Relaxed structures: Fm-3m Ir(111) on R-3m KNdTe2(10-14)

14 cells of Ir(111) on 2 of KNdTe2(10-14), with [1-21] along [1-210]; the film is strained by +2.2% and −2.1% in the plane and +0.1% along its normal. The learned potential PET-MAD placed the film on the substrate, for up to three pairs of terminations. DFT then relaxed up to 6 Å on each side of the interface, with the rest of the substrate held and the rest of the film rigid, and the same atoms of each slab alone.

The interface (Ir84K14Nd14Te28), relaxed in r2SCAN+rVV10:
140
Lattice="4.5956 0 0 0 19.3924 0 0 0 48" pbc="T T F"
Te 2.303 8.787 6.997
Te 2.303 18.484 6.997
K 0.006 6.153 7.166
K 0.006 15.849 7.166
Te 2.299 3.461 7.324
Te 2.299 13.158 7.324
Nd 0.003 1.187 7.408
Nd 0.003 10.884 7.408
Te 4.595 1.319 10.538
Te 4.595 11.015 10.538
Nd 2.298 3.588 10.56
K 2.298 8.402 10.55
Nd 2.298 13.284 10.56
K 2.298 18.098 10.55
Te 4.591 5.808 10.691
Te 4.591 15.504 10.691
Te 2.298 3.623 13.816
Te 2.298 13.319 13.816
K 0 0.984 13.956
Nd 0 5.832 13.956
K 0 10.68 13.956
Nd 0 15.528 13.956
Te 2.298 8.041 14.097
Te 2.298 17.737 14.097
Te 0 5.801 17.147
Te 0 15.497 17.147
K 2.298 3.162 17.287
Nd 2.298 8.01 17.287
K 2.298 12.858 17.287
Nd 2.298 17.706 17.287
Te 0 0.523 17.428
Te 0 10.219 17.428
Te 2.298 7.979 20.478
Te 2.298 17.675 20.478
Nd 0 0.492 20.618
K 0 5.34 20.618
Nd 0 10.188 20.618
K 0 15.036 20.618
Te 2.298 2.701 20.759
Te 2.298 12.397 20.759
Te 0.032 0.53 23.773
Te 4.562 10.223 23.765
Nd 2.337 2.749 23.983
K 2.3 7.561 23.961
Nd 2.258 12.445 23.978
K 2.295 17.25 23.965
Te 0.035 4.925 24.143
Te 4.559 14.625 24.132
K 0.033 0.091 27.043
K 0.001 9.805 27.039
Te 2.372 2.623 27.336
Te 2.244 12.312 27.271
Nd 0.076 4.895 27.429
Nd 4.539 14.55 27.418
Te 2.392 7.277 27.56
Te 2.257 16.933 27.582
Ir 1.209 12.313 29.833
Ir 3.513 2.622 29.888
Ir 1.195 6.763 29.916
Ir 3.495 8.182 29.945
Ir 3.524 16.454 29.932
Ir 1.213 17.89 29.942
Ir 1.214 1.213 29.99
Ir 1.215 4.008 29.987
Ir 3.48 5.38 30.018
Ir 1.196 9.57 30.024
Ir 3.488 10.924 30.001
Ir 3.482 13.701 30.004
Ir 1.214 15.064 29.996
Ir 3.506 19.253 30.027
Ir 0.443 2.624 32.136
Ir 0.464 5.386 32.131
Ir 0.446 8.144 32.13
Ir 0.461 10.959 32.127
Ir 0.471 13.697 32.125
Ir 0.456 16.478 32.13
Ir 0.471 19.241 32.126
Ir 2.763 1.247 32.173
Ir 2.767 3.995 32.186
Ir 2.748 6.794 32.183
Ir 2.758 9.546 32.163
Ir 2.754 12.309 32.193
Ir 2.773 15.093 32.185
Ir 2.76 17.85 32.174
Ir 4.317 6.775 34.343
Ir 4.32 17.867 34.346
Ir 4.313 1.239 34.362
Ir 2.016 2.618 34.364
Ir 4.316 4.005 34.362
Ir 2.014 5.395 34.355
Ir 2.014 8.176 34.365
Ir 4.31 9.55 34.354
Ir 2.011 10.929 34.365
Ir 4.319 12.319 34.351
Ir 2.018 13.706 34.356
Ir 4.321 15.092 34.357
Ir 2.023 16.476 34.368
Ir 2.014 19.246 34.355
Ir 1.259 1.238 36.579
Ir 3.557 2.624 36.579
Ir 1.259 4.009 36.579
Ir 3.557 5.394 36.579
Ir 1.259 6.779 36.579
Ir 3.557 8.164 36.579
Ir 1.259 9.55 36.579
Ir 3.557 10.935 36.579
Ir 1.259 12.32 36.579
Ir 3.557 13.705 36.579
Ir 1.259 15.09 36.579
Ir 3.557 16.475 36.579
Ir 1.259 17.861 36.579
Ir 3.557 19.246 36.579
Ir 2.813 1.237 38.776
Ir 0.515 2.623 38.776
Ir 2.813 4.008 38.776
Ir 0.515 5.393 38.776
Ir 2.813 6.778 38.776
Ir 0.515 8.163 38.776
Ir 2.813 9.548 38.776
Ir 0.515 10.934 38.776
Ir 2.813 12.319 38.776
Ir 0.515 13.704 38.776
Ir 2.813 15.089 38.776
Ir 0.515 16.474 38.776
Ir 2.813 17.859 38.776
Ir 0.515 19.245 38.776
Ir 4.363 1.235 40.936
Ir 2.066 2.62 40.936
Ir 4.363 4.005 40.936
Ir 2.066 5.39 40.936
Ir 4.363 6.776 40.936
Ir 2.066 8.161 40.936
Ir 4.363 9.546 40.936
Ir 2.066 10.931 40.936
Ir 4.363 12.316 40.936
Ir 2.066 13.701 40.936
Ir 4.363 15.086 40.936
Ir 2.066 16.472 40.936
Ir 4.363 17.857 40.936
Ir 2.066 19.242 40.936

The strained slab of Fm-3m Ir(111) alone (Ir84), relaxed in r2SCAN+rVV10:
84
Lattice="4.5956 0 0 0 19.3924 0 0 0 24" pbc="T T F"
Ir 1.206 1.253 6.531
Ir 3.503 2.638 6.531
Ir 1.205 4.024 6.531
Ir 3.503 5.409 6.531
Ir 1.205 6.794 6.531
Ir 3.503 8.179 6.531
Ir 1.206 9.564 6.531
Ir 3.503 10.949 6.531
Ir 1.205 12.335 6.531
Ir 3.503 13.72 6.531
Ir 1.205 15.105 6.531
Ir 3.503 16.49 6.531
Ir 1.205 17.875 6.531
Ir 3.503 19.261 6.531
Ir 2.763 1.253 8.694
Ir 0.465 2.638 8.694
Ir 2.763 4.023 8.694
Ir 0.465 5.409 8.694
Ir 2.763 6.794 8.694
Ir 0.465 8.179 8.694
Ir 2.763 9.564 8.694
Ir 0.465 10.949 8.694
Ir 2.763 12.334 8.694
Ir 0.465 13.72 8.694
Ir 2.763 15.105 8.694
Ir 0.466 16.49 8.694
Ir 2.763 17.875 8.694
Ir 0.465 19.26 8.694
Ir 4.32 1.253 10.897
Ir 2.022 2.638 10.897
Ir 4.32 4.024 10.897
Ir 2.022 5.409 10.897
Ir 4.32 6.794 10.897
Ir 2.022 8.179 10.897
Ir 4.32 9.564 10.897
Ir 2.022 10.95 10.897
Ir 4.32 12.335 10.897
Ir 2.022 13.72 10.897
Ir 4.32 15.105 10.897
Ir 2.022 16.49 10.897
Ir 4.32 17.875 10.897
Ir 2.023 19.261 10.897
Ir 1.26 1.254 13.118
Ir 3.558 2.639 13.118
Ir 1.26 4.025 13.118
Ir 3.558 5.41 13.118
Ir 1.26 6.795 13.118
Ir 3.558 8.18 13.118
Ir 1.26 9.565 13.118
Ir 3.558 10.951 13.118
Ir 1.26 12.336 13.118
Ir 3.558 13.721 13.118
Ir 1.26 15.106 13.118
Ir 3.558 16.491 13.118
Ir 1.26 17.876 13.118
Ir 3.558 19.262 13.118
Ir 2.814 1.253 15.316
Ir 0.516 2.638 15.316
Ir 2.814 4.024 15.316
Ir 0.516 5.409 15.316
Ir 2.814 6.794 15.316
Ir 0.516 8.179 15.316
Ir 2.814 9.564 15.316
Ir 0.516 10.949 15.316
Ir 2.814 12.335 15.316
Ir 0.516 13.72 15.316
Ir 2.814 15.105 15.316
Ir 0.516 16.49 15.316
Ir 2.814 17.875 15.316
Ir 0.516 19.26 15.316
Ir 4.364 1.251 17.476
Ir 2.067 2.636 17.476
Ir 4.364 4.021 17.476
Ir 2.067 5.406 17.476
Ir 4.364 6.791 17.476
Ir 2.067 8.177 17.476
Ir 4.364 9.562 17.476
Ir 2.067 10.947 17.476
Ir 4.364 12.332 17.476
Ir 2.067 13.717 17.476
Ir 4.364 15.102 17.476
Ir 2.067 16.488 17.476
Ir 4.364 17.873 17.476
Ir 2.067 19.258 17.476
